Relaxed structures from a DFT study of Mn at the Σ3 (112)[1-10] symmetric tilt grain boundary in fcc Cu

They can include metastable forms and reference structures, such as a clean host or a free molecule. Learned potentials proposed many of the starting structures, and made any amorphous part.

A periodic cell (Cu231Mn, net moment 4.3 μB), relaxed in r2SCAN with the first 20 atoms held:
232
Lattice="5.0567 6.1932 0 -5.0567 6.1932 0 0 0 42.5377" pbc="T T T"
Cu 0 0.061 0.922
Cu -1.264 4.151 0.874
Cu 1.264 4.15 0.874
Cu -2.528 6.254 0.922
Cu 0 6.254 0.922
Cu 2.528 6.254 0.922
Cu -1.264 10.344 0.874
Cu 1.264 10.344 0.874
Cu -2.529 3.63 40.982
Cu 0 3.63 40.982
Cu 2.529 3.63 40.982
Cu 0 9.823 40.982
Cu -3.793 5.758 41.424
Cu -1.264 5.758 41.424
Cu 1.264 5.758 41.424
Cu 3.793 5.758 41.424
Cu -1.264 1.926 42.401
Cu 1.264 1.926 42.401
Cu -1.264 8.119 42.401
Cu 1.264 8.119 42.401
Cu 0.001 2.329 2.024
Cu -2.527 8.522 2.024
Cu 0.001 8.523 2.024
Cu 2.53 8.523 2.023
Cu -3.791 6.581 2.957
Cu -1.262 6.581 2.958
Cu 1.266 6.581 2.957
Cu 3.794 6.581 2.957
Cu -2.525 4.496 3.235
Cu 0.003 4.496 3.235
Cu 2.531 4.496 3.235
Cu 0.003 10.69 3.235
Cu -1.262 2.536 4.208
Cu 1.267 2.536 4.209
Cu -1.262 8.729 4.209
Cu 1.267 8.729 4.209
Cu 0.001 0.487 5.029
Cu -2.527 6.68 5.029
Cu 0.002 6.68 5.029
Cu 2.53 6.68 5.03
Cu -1.263 4.616 5.553
Cu 1.265 4.616 5.553
Cu -1.263 10.809 5.554
Cu 1.265 10.809 5.553
Cu 0 2.582 6.394
Cu -2.528 8.775 6.395
Cu 0.001 8.775 6.395
Cu 2.529 8.775 6.395
Cu -3.793 6.705 7.156
Cu -1.265 6.705 7.155
Cu 1.263 6.705 7.156
Cu 3.792 6.705 7.156
Cu -2.531 4.645 7.798
Cu -0.002 4.645 7.798
Cu 2.526 4.645 7.799
Cu -0.002 10.838 7.799
Cu -1.267 2.592 8.58
Cu 1.261 2.592 8.58
Cu -1.266 8.785 8.58
Cu 1.262 8.785 8.58
Cu -0.004 0.525 9.318
Cu -2.532 6.718 9.317
Cu -0.003 6.718 9.317
Cu 2.525 6.718 9.318
Cu -3.797 4.658 10.01
Cu -1.269 4.658 10.008
Cu 1.259 4.658 10.009
Cu 3.788 4.658 10.01
Cu -0.005 2.599 10.767
Cu -2.534 8.792 10.766
Cu -0.004 8.792 10.766
Cu 2.524 8.793 10.767
Cu -3.798 6.73 11.496
Cu -1.27 6.729 11.495
Cu 1.258 6.73 11.496
Cu 3.787 6.73 11.498
Cu -2.534 4.667 12.202
Cu -0.008 4.667 12.202
Cu 2.521 4.667 12.203
Cu -0.006 10.861 12.203
Cu -1.271 2.607 12.962
Cu 1.256 2.607 12.96
Cu -1.271 8.8 12.956
Cu 1.258 8.801 12.96
Cu -0.007 0.546 13.68
Cu -2.536 6.739 13.678
Cu -0.009 6.739 13.677
Cu 2.52 6.739 13.68
Cu -3.796 4.675 14.386
Cu -1.273 4.675 14.391
Cu 1.25 4.676 14.385
Cu 3.784 4.675 14.384
Cu -0.011 2.614 15.166
Cu -2.538 8.806 15.159
Cu -0.009 8.806 15.159
Cu 2.521 8.807 15.166
Cu -1.274 6.749 15.859
Cu -3.799 6.752 15.86
Cu 1.251 6.752 15.86
Cu 3.783 6.751 15.861
Cu 2.509 4.682 16.547
Cu -0.002 10.875 16.548
Cu -2.538 4.682 16.571
Cu -0.012 4.682 16.571
Cu -1.276 2.63 17.397
Cu 1.251 2.623 17.383
Cu -1.276 8.809 17.375
Cu 1.254 8.817 17.383
Cu -0.009 0.58 18.024
Cu -2.541 6.759 18.031
Cu -0.012 6.759 18.031
Cu 2.514 6.773 18.024
Cu -3.819 4.685 18.734
Cu -1.277 4.694 18.74
Cu 1.266 4.685 18.734
Cu 3.78 4.696 18.672
Cu -0.013 2.672 19.694
Cu -2.555 8.835 19.659
Cu 0.001 8.835 19.659
Cu 2.516 8.865 19.694
Cu 3.78 6.751 20.147
Cu -3.814 6.718 20.157
Cu -1.277 6.738 20.17
Cu 1.26 6.718 20.157
Cu -1.277 4.372 21.13
Cu 1.215 4.37 21.131
Mn -1.277 10.546 21.108
Cu 1.287 10.563 21.131
Cu -1.279 2.149 22.12
Cu 1.268 2.152 22.11
Cu 1.23 8.345 22.11
Cu -0.003 0.06 22.222
Cu -2.547 6.22 22.209
Cu -0.009 6.22 22.209
Cu 2.503 6.253 22.222
Cu -1.279 8.293 22.226
Cu -2.539 3.948 23.304
Cu -0.02 3.948 23.304
Cu 2.499 3.952 23.321
Cu -0.001 10.145 23.322
Cu -1.28 5.891 24.244
Cu 3.777 5.887 24.244
Cu -3.803 5.887 24.252
Cu 1.244 5.887 24.252
Cu -0.015 1.783 24.503
Cu -2.55 7.974 24.531
Cu -0.01 7.974 24.532
Cu 2.512 7.976 24.502
Cu -1.28 3.739 25.492
Cu 1.241 3.741 25.503
Cu -1.28 9.932 25.498
Cu 1.257 9.934 25.503
Cu -2.54 5.79 26.321
Cu -0.017 5.79 26.321
Cu 2.514 5.788 26.318
Cu -0.015 11.982 26.317
Cu -1.278 1.661 26.833
Cu 1.248 1.66 26.84
Cu -1.278 7.855 26.845
Cu 1.253 7.853 26.84
Cu -2.539 3.695 27.686
Cu -0.016 3.695 27.685
Cu 2.514 3.694 27.683
Cu -0.012 9.888 27.683
Cu -3.804 5.767 28.444
Cu -1.276 5.767 28.447
Cu 1.252 5.767 28.444
Cu 3.78 5.766 28.442
Cu -0.011 1.635 29.086
Cu -2.539 7.828 29.088
Cu -0.01 7.828 29.088
Cu 2.519 7.828 29.085
Cu -1.274 3.689 29.872
Cu 1.254 3.689 29.868
Cu -1.274 9.882 29.868
Cu 1.254 9.882 29.868
Cu -2.538 5.756 30.607
Cu -0.009 5.756 30.608
Cu 2.519 5.757 30.605
Cu -0.009 11.95 30.605
Cu -1.272 1.624 31.298
Cu 1.256 1.625 31.298
Cu -1.272 7.818 31.299
Cu 1.257 7.818 31.298
Cu -2.537 3.685 32.056
Cu -0.007 3.685 32.056
Cu 2.52 3.685 32.055
Cu -0.008 9.878 32.055
Cu -3.8 5.749 32.784
Cu -1.271 5.748 32.785
Cu 1.258 5.748 32.784
Cu 3.786 5.748 32.784
Cu -0.006 1.619 33.493
Cu -2.534 7.812 33.492
Cu -0.005 7.812 33.492
Cu 2.523 7.812 33.493
Cu -1.27 3.68 34.249
Cu 1.259 3.68 34.249
Cu -1.27 9.873 34.248
Cu 1.259 9.873 34.249
Cu -2.533 5.743 34.966
Cu -0.004 5.742 34.967
Cu 2.524 5.742 34.966
Cu -0.004 11.936 34.966
Cu -1.268 1.615 35.678
Cu 1.261 1.615 35.678
Cu -1.268 7.808 35.677
Cu 1.261 7.808 35.678
Cu -2.532 3.676 36.453
Cu -0.003 3.676 36.453
Cu 2.526 3.676 36.453
Cu -0.003 9.869 36.453
Cu -3.795 5.734 37.144
Cu -1.266 5.734 37.144
Cu 1.262 5.734 37.144
Cu 3.79 5.734 37.144
Cu -0.001 1.611 37.852
Cu -2.53 7.804 37.852
Cu -0.001 7.804 37.852
Cu 2.527 7.805 37.852
Cu -1.265 3.67 38.679
Cu 1.263 3.67 38.679
Cu -1.265 9.863 38.68
Cu 1.263 9.864 38.679
Cu -2.529 5.722 39.306
Cu 0 5.722 39.306
Cu 2.528 5.722 39.306
Cu 0 11.915 39.306
Cu -1.263 1.607 40.013
Cu 1.265 1.607 40.012
Cu -1.263 7.8 40.013
Cu 1.265 7.801 40.012

A periodic cell (Cu231Mn, net moment 4.3 μB), relaxed in r2SCAN with the first 20 atoms held:
232
Lattice="5.0567 6.1932 0 -5.0567 6.1932 0 0 0 42.5377" pbc="T T T"
Cu 0 0.061 0.922
Cu -1.264 4.151 0.874
Cu 1.264 4.15 0.874
Cu -2.528 6.254 0.922
Cu 0 6.254 0.922
Cu 2.528 6.254 0.922
Cu -1.264 10.344 0.874
Cu 1.264 10.344 0.874
Cu -2.529 3.63 40.982
Cu 0 3.63 40.982
Cu 2.529 3.63 40.982
Cu 0 9.823 40.982
Cu -3.793 5.758 41.424
Cu -1.264 5.758 41.424
Cu 1.264 5.758 41.424
Cu 3.793 5.758 41.424
Cu -1.264 1.926 42.401
Cu 1.264 1.926 42.401
Cu -1.264 8.119 42.401
Cu 1.264 8.119 42.401
Cu 0.001 2.329 2.024
Cu -2.527 8.522 2.024
Cu 0.001 8.523 2.024
Cu 2.53 8.523 2.024
Cu -3.791 6.581 2.958
Cu -1.262 6.582 2.958
Cu 1.266 6.582 2.958
Cu 3.794 6.581 2.958
Cu -2.525 4.496 3.235
Cu 0.003 4.497 3.235
Cu 2.531 4.496 3.235
Cu 0.003 10.69 3.235
Cu -1.262 2.536 4.209
Cu 1.267 2.536 4.209
Cu -1.262 8.73 4.209
Cu 1.267 8.729 4.209
Cu 0.002 0.488 5.03
Cu -2.527 6.681 5.03
Cu 0.001 6.681 5.03
Cu 2.53 6.681 5.03
Cu -1.263 4.617 5.553
Cu 1.265 4.617 5.553
Cu -1.264 10.81 5.554
Cu 1.265 10.81 5.553
Cu 0 2.583 6.395
Cu -2.528 8.776 6.396
Cu 0.001 8.777 6.396
Cu 2.529 8.776 6.395
Cu -3.793 6.706 7.156
Cu -1.265 6.706 7.156
Cu 1.264 6.706 7.157
Cu 3.792 6.706 7.157
Cu -2.531 4.646 7.798
Cu -0.002 4.646 7.798
Cu 2.526 4.646 7.799
Cu -0.003 10.84 7.799
Cu -1.267 2.593 8.581
Cu 1.261 2.593 8.581
Cu -1.267 8.787 8.58
Cu 1.262 8.787 8.581
Cu -0.004 0.527 9.319
Cu -2.532 6.72 9.319
Cu -0.003 6.72 9.319
Cu 2.525 6.72 9.319
Cu -3.798 4.66 10.01
Cu -1.269 4.66 10.007
Cu 1.26 4.66 10.01
Cu 3.788 4.66 10.011
Cu -0.006 2.601 10.769
Cu -2.534 8.794 10.767
Cu -0.004 8.794 10.767
Cu 2.524 8.794 10.768
Cu -3.799 6.732 11.498
Cu -1.27 6.732 11.496
Cu 1.259 6.732 11.498
Cu 3.787 6.731 11.499
Cu -2.534 4.669 12.2
Cu -0.009 4.669 12.2
Cu 2.521 4.67 12.205
Cu -0.007 10.863 12.205
Cu -1.272 2.607 12.964
Cu 1.255 2.608 12.961
Cu -1.272 8.803 12.959
Cu 1.258 8.802 12.961
Cu -0.009 0.548 13.685
Cu -2.537 6.741 13.678
Cu -0.008 6.741 13.678
Cu 2.521 6.741 13.685
Cu -3.797 4.678 14.383
Cu -1.273 4.673 14.384
Cu 1.25 4.678 14.383
Cu 3.783 4.677 14.389
Cu -0.009 2.616 15.171
Cu -2.539 8.809 15.16
Cu -0.009 8.809 15.159
Cu 2.517 8.809 15.171
Cu -1.275 6.745 15.853
Cu -3.799 6.756 15.863
Cu 1.25 6.756 15.863
Cu 3.782 6.755 15.87
Cu -2.534 4.684 16.561
Cu -0.017 4.684 16.562
Cu 2.509 4.687 16.556
Cu -0.003 10.881 16.556
Cu -1.276 2.628 17.396
Cu 1.267 2.633 17.395
Cu -1.276 8.794 17.373
Cu 1.237 8.826 17.395
Cu -0.001 0.594 18.032
Cu -2.536 6.762 18.034
Cu -0.017 6.762 18.034
Cu 2.505 6.786 18.032
Cu -3.764 4.676 18.729
Cu -1.276 4.677 18.738
Cu 1.211 4.676 18.73
Mn 3.78 4.682 18.784
Cu -0.009 2.657 19.707
Cu -2.547 8.813 19.735
Cu -0.006 8.814 19.736
Cu 2.513 8.85 19.707
Cu -3.819 6.694 20.16
Cu -1.276 6.698 20.165
Cu 1.267 6.694 20.16
Cu 3.781 6.765 20.19
Cu -1.276 4.339 21.134
Cu 1.268 4.341 21.129
Cu 1.236 10.534 21.129
Cu -1.276 10.521 21.209
Cu 1.249 2.115 22.143
Cu 1.249 8.307 22.143
Cu -0.013 0.015 22.212
Cu -1.28 2.124 22.175
Cu -2.547 6.197 22.197
Cu -0.008 6.197 22.197
Cu 2.515 6.208 22.212
Cu -1.279 8.291 22.174
Cu -2.547 3.94 23.301
Cu -0.012 3.94 23.301
Cu 2.505 3.93 23.324
Cu -0.006 10.123 23.324
Cu -3.806 5.88 24.242
Cu -1.279 5.882 24.233
Cu 1.247 5.88 24.242
Cu 3.777 5.877 24.244
Cu -0.015 1.773 24.519
Cu -2.545 7.963 24.53
Cu -0.015 7.963 24.53
Cu 2.511 7.966 24.519
Cu -1.28 3.737 25.488
Cu 1.244 3.735 25.499
Cu -1.28 9.928 25.499
Cu 1.253 9.928 25.499
Cu -2.542 5.789 26.313
Cu -0.017 5.789 26.313
Cu 2.512 5.787 26.315
Cu -0.014 11.981 26.315
Cu -1.278 1.66 26.839
Cu 1.25 1.659 26.844
Cu -1.278 7.853 26.848
Cu 1.251 7.852 26.844
Cu -2.54 3.696 27.682
Cu -0.016 3.696 27.682
Cu 2.513 3.695 27.683
Cu -0.013 9.889 27.683
Cu -3.804 5.767 28.442
Cu -1.277 5.768 28.442
Cu 1.251 5.767 28.442
Cu 3.78 5.768 28.441
Cu -0.011 1.635 29.087
Cu -2.54 7.829 29.089
Cu -0.01 7.829 29.089
Cu 2.518 7.829 29.087
Cu -1.275 3.69 29.868
Cu 1.253 3.69 29.867
Cu -1.275 9.883 29.867
Cu 1.254 9.883 29.867
Cu -2.538 5.757 30.605
Cu -0.01 5.757 30.605
Cu 2.519 5.757 30.605
Cu -0.01 11.951 30.605
Cu -1.273 1.626 31.298
Cu 1.255 1.625 31.298
Cu -1.273 7.819 31.298
Cu 1.256 7.819 31.299
Cu -2.537 3.686 32.055
Cu -0.008 3.686 32.055
Cu 2.52 3.686 32.054
Cu -0.008 9.879 32.054
Cu -3.8 5.749 32.784
Cu -1.272 5.749 32.784
Cu 1.257 5.749 32.784
Cu 3.785 5.749 32.784
Cu -0.006 1.62 33.492
Cu -2.535 7.813 33.492
Cu -0.006 7.813 33.492
Cu 2.522 7.813 33.492
Cu -1.27 3.681 34.248
Cu 1.259 3.681 34.248
Cu -1.27 9.874 34.248
Cu 1.258 9.874 34.248
Cu -2.533 5.743 34.966
Cu -0.005 5.743 34.966
Cu 2.524 5.743 34.966
Cu -0.005 11.937 34.966
Cu -1.268 1.616 35.678
Cu 1.26 1.615 35.678
Cu -1.268 7.809 35.677
Cu 1.26 7.809 35.677
Cu -2.532 3.677 36.453
Cu -0.004 3.677 36.453
Cu 2.525 3.677 36.453
Cu -0.004 9.87 36.453
Cu -3.795 5.734 37.144
Cu -1.267 5.734 37.144
Cu 1.262 5.734 37.144
Cu 3.79 5.734 37.144
Cu -0.002 1.612 37.852
Cu -2.53 7.805 37.852
Cu -0.002 7.805 37.852
Cu 2.527 7.805 37.852
Cu -1.265 3.67 38.679
Cu 1.263 3.671 38.679
Cu -1.265 9.864 38.679
Cu 1.263 9.864 38.679
Cu -2.529 5.722 39.306
Cu -0.001 5.722 39.306
Cu 2.528 5.722 39.306
Cu -0.001 11.915 39.306
Cu -1.264 1.607 40.013
Cu 1.265 1.607 40.012
Cu -1.264 7.801 40.012
Cu 1.265 7.801 40.012

A periodic cell (Cu231Mn, net moment 4.2 μB), relaxed in r2SCAN with the first 20 atoms held:
232
Lattice="5.0567 6.1932 0 -5.0567 6.1932 0 0 0 42.5377" pbc="T T T"
Cu 0 0.061 0.922
Cu -1.264 4.151 0.874
Cu 1.264 4.15 0.874
Cu -2.528 6.254 0.922
Cu 0 6.254 0.922
Cu 2.528 6.254 0.922
Cu -1.264 10.344 0.874
Cu 1.264 10.344 0.874
Cu -2.529 3.63 40.982
Cu 0 3.63 40.982
Cu 2.529 3.63 40.982
Cu 0 9.823 40.982
Cu -3.793 5.758 41.424
Cu -1.264 5.758 41.424
Cu 1.264 5.758 41.424
Cu 3.793 5.758 41.424
Cu -1.264 1.926 42.401
Cu 1.264 1.926 42.401
Cu -1.264 8.119 42.401
Cu 1.264 8.119 42.401
Cu 0.001 2.332 2.023
Cu -2.527 8.525 2.023
Cu 0.001 8.525 2.023
Cu 2.53 8.525 2.023
Cu -3.791 6.589 2.959
Cu -1.263 6.589 2.959
Cu 1.266 6.589 2.959
Cu 3.794 6.589 2.959
Cu -2.525 4.504 3.229
Cu 0.003 4.504 3.228
Cu 2.531 4.504 3.228
Cu 0.003 10.698 3.228
Cu -1.262 2.55 4.207
Cu 1.267 2.55 4.207
Cu -1.262 8.743 4.207
Cu 1.267 8.743 4.207
Cu 0.002 0.506 5.03
Cu -2.527 6.7 5.031
Cu 0.001 6.7 5.03
Cu 2.53 6.7 5.031
Cu -1.263 4.635 5.547
Cu 1.265 4.636 5.547
Cu -1.264 10.829 5.547
Cu 1.265 10.829 5.547
Cu 0.001 2.606 6.393
Cu -2.528 8.799 6.393
Cu 0 8.799 6.393
Cu 2.529 8.799 6.393
Cu -3.793 6.731 7.155
Cu -1.265 6.731 7.156
Cu 1.263 6.731 7.154
Cu 3.793 6.731 7.154
Cu -2.531 4.672 7.793
Cu -0.002 4.672 7.794
Cu 2.526 4.672 7.795
Cu -0.003 10.865 7.794
Cu -1.266 2.621 8.578
Cu 1.262 2.621 8.579
Cu -1.267 8.815 8.579
Cu 1.262 8.814 8.578
Cu -0.003 0.556 9.316
Cu -2.532 6.749 9.316
Cu -0.003 6.749 9.316
Cu 2.525 6.749 9.311
Cu -3.798 4.69 10.005
Cu -1.268 4.69 10.005
Cu 1.26 4.69 10.007
Cu 3.787 4.69 10.007
Cu -0.004 2.634 10.766
Cu -2.533 8.826 10.768
Cu -0.005 8.827 10.766
Cu 2.524 8.827 10.763
Cu -3.799 6.765 11.493
Cu -1.269 6.766 11.493
Cu 1.262 6.765 11.489
Cu 3.784 6.765 11.489
Cu -2.535 4.704 12.198
Cu -0.005 4.704 12.201
Cu 2.522 4.702 12.204
Cu -0.009 10.897 12.201
Cu -1.272 2.646 12.955
Cu 1.258 2.646 12.964
Cu -1.271 8.839 12.965
Cu 1.258 8.839 12.955
Cu -0.016 0.586 13.666
Cu -2.536 6.778 13.671
Cu 0 6.779 13.666
Cu 2.521 6.774 13.674
Cu -3.802 4.716 14.383
Cu -1.273 4.715 14.383
Cu 1.254 4.716 14.396
Cu 3.784 4.716 14.395
Cu -0.017 2.662 15.163
Cu 2.519 8.84 15.152
Cu -2.538 8.852 15.174
Cu -0.002 8.855 15.163
Cu -3.816 6.797 15.834
Cu -1.261 6.797 15.834
Cu 1.258 6.793 15.86
Cu 3.778 6.793 15.861
Cu -2.539 4.702 16.556
Cu -0.021 4.737 16.572
Cu 2.517 4.728 16.576
Cu -0.001 10.93 16.572
Cu -1.283 2.654 17.391
Cu 1.23 2.686 17.385
Cu 1.26 8.847 17.39
Cu -1.253 8.88 17.385
Cu -0.034 0.607 18.042
Mn -2.54 6.804 18.035
Cu 0.011 6.8 18.041
Cu 2.517 6.796 18.041
Cu -3.82 4.688 18.749
Cu -1.261 4.688 18.75
Cu 1.257 4.713 18.749
Cu 3.775 4.714 18.749
Cu -0.005 2.672 19.716
Cu -2.54 8.882 19.731
Cu -0.019 8.865 19.716
Cu 2.516 8.873 19.713
Cu -3.821 6.73 20.194
Cu -1.259 6.731 20.194
Cu 1.259 6.74 20.176
Cu 3.775 6.74 20.176
Cu -1.275 4.383 21.143
Cu 1.25 4.39 21.144
Cu -1.273 10.583 21.144
Cu 1.252 10.577 21.142
Cu -1.278 2.154 22.125
Cu 1.25 2.155 22.132
Cu -1.279 8.348 22.133
Cu 1.249 8.347 22.125
Cu -0.02 0.05 22.238
Cu -2.541 6.242 22.228
Cu -0.006 6.243 22.238
Cu 2.515 6.243 22.228
Cu -2.543 3.958 23.302
Cu -0.016 3.959 23.304
Cu 2.514 3.959 23.303
Cu -0.013 10.152 23.303
Cu -3.807 5.884 24.26
Cu -1.279 5.884 24.26
Cu 1.253 5.884 24.265
Cu 3.775 5.884 24.265
Cu -0.016 1.78 24.494
Cu -2.544 7.974 24.495
Cu -0.016 7.974 24.494
Cu 2.513 7.976 24.491
Cu -1.28 3.727 25.489
Cu 1.248 3.727 25.49
Cu -1.279 9.92 25.49
Cu 1.249 9.92 25.489
Cu -2.543 5.769 26.325
Cu -0.015 5.769 26.326
Cu 2.514 5.769 26.331
Cu -0.014 11.963 26.326
Cu -1.278 1.644 26.825
Cu 1.25 1.644 26.826
Cu -1.278 7.837 26.826
Cu 1.25 7.837 26.824
Cu -2.542 3.674 27.678
Cu -0.014 3.674 27.679
Cu 2.515 3.674 27.678
Cu -0.013 9.867 27.679
Cu -3.805 5.748 28.446
Cu -1.277 5.748 28.446
Cu 1.251 5.748 28.447
Cu 3.781 5.748 28.447
Cu -0.011 1.617 29.079
Cu -2.539 7.81 29.08
Cu -0.01 7.81 29.079
Cu 2.518 7.81 29.079
Cu -1.275 3.671 29.865
Cu 1.254 3.671 29.865
Cu -1.275 9.864 29.865
Cu 1.254 9.864 29.865
Cu -2.538 5.741 30.605
Cu -0.01 5.74 30.606
Cu 2.519 5.74 30.605
Cu -0.009 11.933 30.606
Cu -1.272 1.609 31.294
Cu 1.256 1.609 31.294
Cu -1.272 7.803 31.294
Cu 1.256 7.803 31.294
Cu -2.536 3.67 32.053
Cu -0.008 3.67 32.053
Cu 2.52 3.67 32.053
Cu -0.008 9.864 32.052
Cu -3.799 5.735 32.783
Cu -1.272 5.735 32.783
Cu 1.257 5.735 32.783
Cu 3.785 5.735 32.783
Cu -0.006 1.607 33.49
Cu -2.534 7.8 33.489
Cu -0.006 7.8 33.49
Cu 2.522 7.8 33.49
Cu -1.27 3.669 34.247
Cu 1.259 3.669 34.247
Cu -1.27 9.862 34.247
Cu 1.258 9.862 34.247
Cu -2.533 5.732 34.965
Cu -0.005 5.732 34.965
Cu 2.524 5.732 34.964
Cu -0.005 11.926 34.965
Cu -1.268 1.606 35.676
Cu 1.26 1.606 35.676
Cu -1.268 7.799 35.676
Cu 1.261 7.799 35.676
Cu -2.532 3.668 36.452
Cu -0.003 3.668 36.452
Cu 2.525 3.668 36.452
Cu -0.003 9.861 36.452
Cu -3.795 5.727 37.143
Cu -1.267 5.727 37.143
Cu 1.262 5.727 37.143
Cu 3.79 5.727 37.143
Cu -0.001 1.605 37.851
Cu -2.53 7.799 37.851
Cu -0.001 7.799 37.851
Cu 2.527 7.799 37.851
Cu -1.265 3.666 38.678
Cu 1.263 3.666 38.678
Cu -1.265 9.859 38.678
Cu 1.263 9.859 38.678
Cu -2.529 5.719 39.306
Cu 0 5.718 39.306
Cu 2.528 5.718 39.306
Cu 0 11.912 39.306
Cu -1.263 1.605 40.012
Cu 1.265 1.605 40.012
Cu -1.263 7.799 40.012
Cu 1.265 7.799 40.012
